Relaxed point defects in KNaLaNbO5 (P4/nmm)

Each is one defect in a periodic cell, named by the atoms that it adds and removes. Nearby atoms may have rearranged, and its site needn't be the most stable one. Unless it was free, the lattice is the bulk crystal's, which may come from another functional.

One interstitial O atom (K2La2Na2Nb2O11), relaxed in r2SCAN with the lattice free:
19
Lattice="5.8373 -0.014 0.0036 -0.014 5.8373 0.0036 0.0052 0.0052 8.4487" pbc="T T T"
O 4.728 4.618 0.315
O 3.068 2.958 1.594
Na 1.479 1.369 1.977
Nb 4.506 4.396 2.128
O 5.674 3.014 2.811
O 3.124 5.563 2.811
O 5.798 5.688 2.834
O 2.974 2.864 3.055
La 4.474 1.345 4.309
La 1.455 4.364 4.309
O 0.192 0.082 5.716
O 2.846 0.074 5.735
O 0.184 2.736 5.735
O 2.859 2.749 5.772
Nb 1.531 1.421 6.312
Na 4.448 4.338 6.48
O 1.472 1.362 8.125
K 4.478 1.459 8.338
K 1.569 4.368 8.338
